Relaxed structures from a DFT study of atomic Co adsorbed on Co/Si-terminated CoSi(100) precovered with 8.5 SiCl per nm²

They can include metastable forms and reference structures, such as a clean host or a free molecule. Learned potentials proposed many of the starting structures, and made any amorphous part.

A slab (Cl10Co49Si58), relaxed in rev-vdW-DF2 with the first 48 atoms held:
117
Lattice="12.4992 0 0 -3.1248 9.3744 0 0 0 25" pbc="T T F"
Co 0 2.219 6
Co 6.25 2.219 6
Co 3.125 5.344 6
Co 9.374 5.344 6
Co 0 8.469 6
Co 6.25 8.469 6
Si 0.983 0 6.055
Si 7.232 0 6.055
Si 4.107 3.125 6.055
Si 10.357 3.125 6.055
Si 0.983 6.25 6.055
Si 7.232 6.25 6.055
Si 4.687 0.58 6.874
Si 10.937 0.58 6.874
Co 2.468 1.562 6.929
Co 8.718 1.562 6.929
Si 1.562 3.704 6.874
Si 7.812 3.704 6.874
Co -0.657 4.687 6.929
Co 5.593 4.687 6.929
Si -1.562 6.829 6.874
Si 4.687 6.829 6.874
Co 2.468 7.812 6.929
Co 8.718 7.812 6.929
Co 4.687 2.468 8.21
Co 10.937 2.468 8.21
Co 1.562 5.593 8.21
Co 7.812 5.593 8.21
Co -1.562 8.718 8.21
Co 4.687 8.718 8.21
Si 0.58 1.562 8.264
Si 6.829 1.562 8.264
Si 3.704 4.687 8.264
Si 9.954 4.687 8.264
Si 0.58 7.812 8.264
Si 6.829 7.812 8.264
Co 5.344 0 9.139
Co 11.594 0 9.139
Si 3.125 0.983 9.084
Si 9.374 0.983 9.084
Co 2.219 3.125 9.139
Co 8.469 3.125 9.139
Si 0 4.107 9.084
Si 6.25 4.107 9.084
Co -0.906 6.25 9.139
Co 5.344 6.25 9.139
Si 3.125 7.232 9.084
Si 9.374 7.232 9.084
Co -0.002 2.205 10.422
Co 6.247 2.238 10.423
Co 3.142 5.34 10.437
Co 9.371 5.351 10.415
Co 0.012 8.46 10.423
Co 6.263 8.454 10.43
Si 7.229 0.015 10.478
Si 10.363 3.115 10.467
Si 4.104 3.151 10.479
Si 7.232 6.244 10.49
Si 0.995 6.254 10.492
Si -2.148 9.356 10.489
Si 10.932 0.543 11.326
Si 4.688 0.578 11.285
Co 2.455 1.522 11.325
Co 8.729 1.565 11.323
Si 1.593 3.701 11.294
Si 7.809 3.718 11.298
Co -0.601 4.677 11.314
Si -1.532 6.818 11.29
Si 4.705 6.812 11.289
Co 5.62 4.681 11.421
Co 2.438 7.828 11.358
Co 8.731 7.803 11.384
Co 4.654 2.411 12.581
Co 10.951 2.433 12.631
Si 10.001 4.734 12.586
Co -1.516 8.655 12.638
Co 4.609 8.684 12.57
Si 0.546 1.58 12.696
Si 6.879 1.641 12.723
Co 1.622 5.614 12.69
Co 7.84 5.577 12.701
Si 6.849 7.737 12.697
Si 0.615 7.918 12.798
Si 3.733 4.644 12.853
Co 2.145 3.066 13.428
Si 3.206 7.075 13.44
Si 3.117 0.946 13.521
Si 9.338 1.064 13.522
Co 8.534 3.212 13.524
Si 0.041 3.984 13.464
Co -0.843 6.197 13.554
Co 5.327 6.219 13.556
Si 9.453 7.131 13.583
Si 6.217 4.063 13.707
Co 8.594 9.255 13.748
Co 5.385 0.197 13.832
Co 6.106 8.555 14.602
Si 1.167 0.29 14.742
Si 5.112 2.261 14.833
Si 10.444 3.187 14.804
Si 8.414 4.996 14.929
Si 1.018 6.158 14.872
Si 7.331 0.176 15.107
Si -1.806 5.508 15.417
Si 4.705 7.098 15.579
Si 2.167 8.095 15.573
Si 7.718 9.124 15.844
Cl 1.491 4.702 16.33
Cl 4.066 2.592 16.583
Cl -1.274 9.248 16.64
Cl 10.835 1.965 16.664
Cl 7.374 1.383 16.837
Cl 7.439 4.887 16.752
Cl -1.531 5.849 17.439
Cl 4.602 6.34 17.5
Cl 1.808 8.413 17.595
Cl 8.239 8.322 17.669

A slab (Cl10Co49Si58), relaxed in rev-vdW-DF2 with the first 48 atoms held:
117
Lattice="12.4992 0 0 -3.1248 9.3744 0 0 0 25" pbc="T T F"
Co 0 2.219 6
Co 6.25 2.219 6
Co 3.125 5.344 6
Co 9.374 5.344 6
Co 0 8.469 6
Co 6.25 8.469 6
Si 0.983 0 6.055
Si 7.232 0 6.055
Si 4.107 3.125 6.055
Si 10.357 3.125 6.055
Si 0.983 6.25 6.055
Si 7.232 6.25 6.055
Si 4.687 0.58 6.874
Si 10.937 0.58 6.874
Co 2.468 1.562 6.929
Co 8.718 1.562 6.929
Si 1.562 3.704 6.874
Si 7.812 3.704 6.874
Co -0.657 4.687 6.929
Co 5.593 4.687 6.929
Si -1.562 6.829 6.874
Si 4.687 6.829 6.874
Co 2.468 7.812 6.929
Co 8.718 7.812 6.929
Co 4.687 2.468 8.21
Co 10.937 2.468 8.21
Co 1.562 5.593 8.21
Co 7.812 5.593 8.21
Co -1.562 8.718 8.21
Co 4.687 8.718 8.21
Si 0.58 1.562 8.264
Si 6.829 1.562 8.264
Si 3.704 4.687 8.264
Si 9.954 4.687 8.264
Si 0.58 7.812 8.264
Si 6.829 7.812 8.264
Co 5.344 0 9.139
Co 11.594 0 9.139
Si 3.125 0.983 9.084
Si 9.374 0.983 9.084
Co 2.219 3.125 9.139
Co 8.469 3.125 9.139
Si 0 4.107 9.084
Si 6.25 4.107 9.084
Co -0.906 6.25 9.139
Co 5.344 6.25 9.139
Si 3.125 7.232 9.084
Si 9.374 7.232 9.084
Co 0.016 2.213 10.435
Co 6.254 2.227 10.393
Co 3.12 5.326 10.441
Co 9.382 5.341 10.43
Co -0.018 8.46 10.411
Co 6.249 8.481 10.408
Si 0.974 0.003 10.492
Si 7.237 0.003 10.458
Si 4.091 3.148 10.479
Si 10.368 3.139 10.502
Si 0.99 6.209 10.5
Si 7.236 6.241 10.496
Si 4.677 0.554 11.252
Si 10.955 0.592 11.294
Si 7.829 3.697 11.31
Co 5.608 4.672 11.337
Si -1.563 6.829 11.285
Si 4.689 6.821 11.275
Co 2.501 7.782 11.329
Co 2.433 1.556 11.393
Co 8.749 1.576 11.352
Si 1.565 3.677 11.355
Co -0.647 4.682 11.367
Co 8.723 7.812 11.379
Co 4.625 2.39 12.532
Si 6.805 1.584 12.553
Co 10.996 2.456 12.642
Si 0.613 7.811 12.586
Si 6.774 7.912 12.634
Co 4.663 8.746 12.621
Co 1.608 5.527 12.725
Co 7.851 5.54 12.653
Co -1.56 8.688 12.7
Si 0.586 1.484 12.818
Si 9.99 4.722 12.825
Si 3.75 4.669 12.863
Co 5.393 6.274 13.418
Si 9.413 0.875 13.509
Co -0.842 6.284 13.516
Si 3.209 7.114 13.548
Si 9.395 7.119 13.535
Co 2.215 9.316 13.519
Si 3.162 0.841 13.571
Si -0.002 4.055 13.587
Si 6.253 4.181 13.56
Co 8.384 9.291 13.608
Co 2.313 2.955 13.741
Co 8.597 3.059 13.692
Co 6.105 2.226 14.561
Si 7.266 6.696 14.684
Si 7.239 0.228 14.78
Si 1.008 6.281 14.901
Si -1.009 8.06 14.911
Si 10.428 3.14 15.032
Si 4.206 3.224 15.128
Si 1.269 8.637 15.386
Si 11.589 1.185 15.517
Si 1.22 2.333 15.53
Si 7.733 2.769 15.75
Cl 4.816 8.584 16.457
Cl 10.497 4.558 16.567
Cl 4.242 4.65 16.67
Cl 7.489 6.178 16.674
Cl -1.962 7.992 16.747
Cl 1.077 5.347 16.761
Cl 11.112 0.553 17.449
Cl 1.993 2.084 17.444
Cl 1.568 9.106 17.37
Cl 8.063 2.683 17.762

A slab (Cl10Co49Si58, net moment 0.7 μB), relaxed in rev-vdW-DF2 with the first 48 atoms held:
117
Lattice="12.4992 0 0 -3.1248 9.3744 0 0 0 25" pbc="T T F"
Co 0 2.219 6
Co 6.25 2.219 6
Co 3.125 5.344 6
Co 9.374 5.344 6
Co 0 8.469 6
Co 6.25 8.469 6
Si 0.983 0 6.055
Si 7.232 0 6.055
Si 4.107 3.125 6.055
Si 10.357 3.125 6.055
Si 0.983 6.25 6.055
Si 7.232 6.25 6.055
Si 4.687 0.58 6.874
Si 10.937 0.58 6.874
Co 2.468 1.562 6.929
Co 8.718 1.562 6.929
Si 1.562 3.704 6.874
Si 7.812 3.704 6.874
Co -0.657 4.687 6.929
Co 5.593 4.687 6.929
Si -1.562 6.829 6.874
Si 4.687 6.829 6.874
Co 2.468 7.812 6.929
Co 8.718 7.812 6.929
Co 4.687 2.468 8.21
Co 10.937 2.468 8.21
Co 1.562 5.593 8.21
Co 7.812 5.593 8.21
Co -1.562 8.718 8.21
Co 4.687 8.718 8.21
Si 0.58 1.562 8.264
Si 6.829 1.562 8.264
Si 3.704 4.687 8.264
Si 9.954 4.687 8.264
Si 0.58 7.812 8.264
Si 6.829 7.812 8.264
Co 5.344 0 9.139
Co 11.594 0 9.139
Si 3.125 0.983 9.084
Si 9.374 0.983 9.084
Co 2.219 3.125 9.139
Co 8.469 3.125 9.139
Si 0 4.107 9.084
Si 6.25 4.107 9.084
Co -0.906 6.25 9.139
Co 5.344 6.25 9.139
Si 3.125 7.232 9.084
Si 9.374 7.232 9.084
Co 0.003 2.203 10.429
Co 6.252 2.215 10.415
Co 3.112 5.326 10.414
Co 9.373 5.351 10.431
Co -0.009 8.471 10.412
Co 6.257 8.461 10.429
Si 0.979 0.002 10.492
Si 7.237 0.01 10.476
Si 4.102 3.113 10.494
Si 10.363 3.138 10.494
Si 0.982 6.231 10.47
Si 7.239 6.232 10.488
Si 4.691 0.579 11.287
Si 10.957 0.587 11.303
Co 8.744 1.571 11.33
Si 1.542 3.664 11.323
Si 7.826 3.708 11.296
Co -0.662 4.687 11.339
Co 5.608 4.663 11.339
Si -1.561 6.837 11.288
Si 4.697 6.812 11.288
Co 2.501 7.79 11.316
Co 2.468 1.552 11.384
Co 8.737 7.802 11.387
Si 3.67 4.724 12.645
Co 1.566 5.544 12.634
Si 0.616 7.837 12.582
Si 6.781 7.788 12.633
Co 4.641 8.711 12.622
Si 6.828 1.6 12.677
Co 4.719 2.448 12.655
Co 11.001 2.509 12.661
Co 7.834 5.562 12.683
Co -1.528 8.701 12.698
Si 0.598 1.504 12.772
Si 9.994 4.76 12.811
Si 9.439 0.938 13.434
Si 6.326 4.036 13.53
Si 0.011 4.089 13.546
Co 5.301 6.158 13.509
Co -0.83 6.293 13.519
Si 3.14 7.086 13.525
Co 2.247 9.311 13.529
Co 8.446 9.332 13.529
Si 3.191 0.89 13.589
Co 8.503 3.087 13.57
Si 9.394 7.143 13.565
Co 2.266 3.004 13.69
Si 4.266 3.635 14.711
Co 6.201 8.481 14.708
Si 7.321 6.541 14.811
Si 7.163 0.016 14.897
Si 1.057 6.289 14.858
Si -0.994 8.052 14.918
Si 10.378 3.093 14.961
Si 1.262 8.666 15.391
Si 11.537 1.131 15.467
Si 7.981 2.103 15.469
Si 1.185 2.285 15.472
Cl 10.611 4.463 16.517
Cl 4.746 8.089 16.511
Cl 4.842 3.231 16.659
Cl 1.434 5.322 16.678
Cl 7.506 5.662 16.674
Cl -1.947 7.914 16.751
Cl 11.097 0.446 17.395
Cl 1.858 2.031 17.411
Cl 1.585 9.082 17.391
Cl 8.093 2.327 17.516

A slab (Cl10Co49Si58, net moment 0.2 μB), relaxed in rev-vdW-DF2 with the first 48 atoms held:
117
Lattice="12.4992 0 0 -3.1248 9.3744 0 0 0 25" pbc="T T F"
Co 0 2.219 6
Co 6.25 2.219 6
Co 3.125 5.344 6
Co 9.374 5.344 6
Co 0 8.469 6
Co 6.25 8.469 6
Si 0.983 0 6.055
Si 7.232 0 6.055
Si 4.107 3.125 6.055
Si 10.357 3.125 6.055
Si 0.983 6.25 6.055
Si 7.232 6.25 6.055
Si 4.687 0.58 6.874
Si 10.937 0.58 6.874
Co 2.468 1.562 6.929
Co 8.718 1.562 6.929
Si 1.562 3.704 6.874
Si 7.812 3.704 6.874
Co -0.657 4.687 6.929
Co 5.593 4.687 6.929
Si -1.562 6.829 6.874
Si 4.687 6.829 6.874
Co 2.468 7.812 6.929
Co 8.718 7.812 6.929
Co 4.687 2.468 8.21
Co 10.937 2.468 8.21
Co 1.562 5.593 8.21
Co 7.812 5.593 8.21
Co -1.562 8.718 8.21
Co 4.687 8.718 8.21
Si 0.58 1.562 8.264
Si 6.829 1.562 8.264
Si 3.704 4.687 8.264
Si 9.954 4.687 8.264
Si 0.58 7.812 8.264
Si 6.829 7.812 8.264
Co 5.344 0 9.139
Co 11.594 0 9.139
Si 3.125 0.983 9.084
Si 9.374 0.983 9.084
Co 2.219 3.125 9.139
Co 8.469 3.125 9.139
Si 0 4.107 9.084
Si 6.25 4.107 9.084
Co -0.906 6.25 9.139
Co 5.344 6.25 9.139
Si 3.125 7.232 9.084
Si 9.374 7.232 9.084
Co 0.003 2.197 10.431
Co 6.246 2.212 10.424
Co 3.124 5.331 10.41
Co 9.379 5.346 10.414
Co -0.006 8.474 10.419
Co 6.245 8.471 10.422
Si 7.236 0.015 10.481
Si 4.103 3.104 10.486
Si 10.36 3.129 10.499
Si 0.987 6.244 10.46
Si 7.236 6.245 10.488
Si -2.146 9.371 10.497
Si 4.697 0.585 11.306
Si 10.947 0.59 11.297
Si 1.546 3.65 11.308
Si 7.827 3.686 11.287
Co -0.674 4.688 11.345
Co 5.606 4.66 11.337
Si -1.57 6.837 11.282
Si 4.706 6.824 11.294
Co 2.518 7.808 11.324
Co 2.473 1.54 11.393
Co 8.734 1.558 11.358
Co 8.728 7.807 11.377
Si 3.68 4.69 12.615
Co 1.518 5.522 12.566
Co 7.853 5.526 12.618
Si 0.628 7.827 12.589
Si 6.816 1.62 12.716
Co 4.691 2.473 12.683
Co 10.98 2.479 12.659
Si 6.786 7.868 12.678
Co -1.524 8.688 12.717
Co 4.69 8.758 12.67
Si 0.583 1.483 12.772
Si 9.985 4.731 12.803
Co 5.44 6.21 13.45
Si 9.428 0.848 13.52
Si 0 4.063 13.543
Si 6.328 4.056 13.528
Co -0.862 6.267 13.514
Si 9.366 7.128 13.545
Si 3.218 7.199 13.502
Co 8.415 9.298 13.538
Si 3.184 0.896 13.612
Co 8.492 3.083 13.568
Co 2.257 9.326 13.569
Co 2.194 2.972 13.691
Co 2.994 5.347 14.636
Si 7.287 6.514 14.71
Si 4.291 3.555 14.8
Si 0.958 6.316 14.841
Si -1.038 8.023 14.924
Si 4.139 9.325 14.909
Si 10.367 3.088 14.966
Si 1.173 8.767 15.413
Si 11.525 1.118 15.461
Si 8.013 2.069 15.462
Si 1.15 2.263 15.477
Cl 10.646 4.468 16.521
Cl 4.596 8.06 16.512
Cl 5.043 2.789 16.579
Cl 1.751 5.496 16.708
Cl 7.516 5.959 16.68
Cl -1.967 7.921 16.765
Cl 11.043 0.389 17.351
Cl 1.806 2.208 17.436
Cl 1.437 9.018 17.444
Cl 8.17 2.339 17.504

A slab (Cl10Co48Si58), relaxed in rev-vdW-DF2 with the first 48 atoms held:
116
Lattice="12.4992 0 0 -3.1248 9.3744 0 0 0 25" pbc="T T F"
Co 0 2.219 6
Co 6.25 2.219 6
Co 3.125 5.344 6
Co 9.374 5.344 6
Co 0 8.469 6
Co 6.25 8.469 6
Si 0.983 0 6.055
Si 7.232 0 6.055
Si 4.107 3.125 6.055
Si 10.357 3.125 6.055
Si 0.983 6.25 6.055
Si 7.232 6.25 6.055
Si 4.687 0.58 6.874
Si 10.937 0.58 6.874
Co 2.468 1.562 6.929
Co 8.718 1.562 6.929
Si 1.562 3.704 6.874
Si 7.812 3.704 6.874
Co -0.657 4.687 6.929
Co 5.593 4.687 6.929
Si -1.562 6.829 6.874
Si 4.687 6.829 6.874
Co 2.468 7.812 6.929
Co 8.718 7.812 6.929
Co 4.687 2.468 8.21
Co 10.937 2.468 8.21
Co 1.562 5.593 8.21
Co 7.812 5.593 8.21
Co -1.562 8.718 8.21
Co 4.687 8.718 8.21
Si 0.58 1.562 8.264
Si 6.829 1.562 8.264
Si 3.704 4.687 8.264
Si 9.954 4.687 8.264
Si 0.58 7.812 8.264
Si 6.829 7.812 8.264
Co 5.344 0 9.139
Co 11.594 0 9.139
Si 3.125 0.983 9.084
Si 9.374 0.983 9.084
Co 2.219 3.125 9.139
Co 8.469 3.125 9.139
Si 0 4.107 9.084
Si 6.25 4.107 9.084
Co -0.906 6.25 9.139
Co 5.344 6.25 9.139
Si 3.125 7.232 9.084
Si 9.374 7.232 9.084
Co -0.01 2.209 10.415
Co 6.244 2.227 10.42
Co 9.37 5.346 10.411
Co 3.144 5.354 10.444
Co 0.013 8.457 10.42
Co 6.247 8.45 10.424
Si 10.359 3.107 10.466
Si 4.101 3.153 10.471
Si 7.225 6.244 10.502
Si 1.002 6.266 10.499
Si -2.151 9.351 10.481
Si 4.103 9.37 10.507
Si 10.92 0.532 11.319
Si 4.686 0.576 11.285
Co 2.447 1.527 11.304
Co 8.733 1.548 11.323
Si 1.587 3.705 11.289
Si 7.809 3.712 11.291
Co -0.606 4.676 11.308
Si -1.541 6.819 11.28
Si 4.698 6.826 11.31
Co 5.624 4.667 11.396
Co 2.47 7.832 11.418
Co 8.725 7.795 11.382
Co 4.642 2.418 12.571
Co 10.933 2.412 12.628
Si 10.001 4.711 12.569
Co -1.533 8.666 12.635
Si 0.535 1.596 12.663
Si 6.885 1.653 12.711
Co 1.611 5.597 12.676
Co 7.855 5.565 12.709
Co 4.721 8.733 12.662
Si 3.731 4.635 12.846
Si 6.848 7.759 12.753
Si 0.593 7.907 12.755
Co 2.126 3.063 13.431
Si 3.085 0.959 13.493
Co 8.565 3.156 13.496
Si 0.016 3.973 13.475
Co -0.843 6.188 13.52
Co 5.347 6.198 13.495
Si 3.239 7.038 13.546
Si 9.366 0.953 13.555
Si 9.449 7.12 13.588
Si 6.227 4.056 13.686
Co 8.504 9.241 13.673
Co 5.35 0.212 13.774
Si 1.095 0.356 14.705
Si 5.151 2.252 14.817
Si 10.442 3.178 14.84
Si 8.425 4.899 14.918
Si 1.034 6.134 14.853
Si 4.203 9.333 14.969
Si -1.838 5.575 15.383
Si 5.289 7.308 15.45
Si 1.82 8.217 15.457
Si 7.396 8.545 15.451
Cl 1.531 4.774 16.367
Cl 7.507 1.297 16.607
Cl 4.133 2.586 16.584
Cl -1.377 9.319 16.619
Cl 10.83 2.232 16.663
Cl 7.5 4.779 16.766
Cl 4.827 6.586 17.345
Cl -1.541 5.957 17.388
Cl 8.057 8.33 17.401
Cl 1.876 8.455 17.503
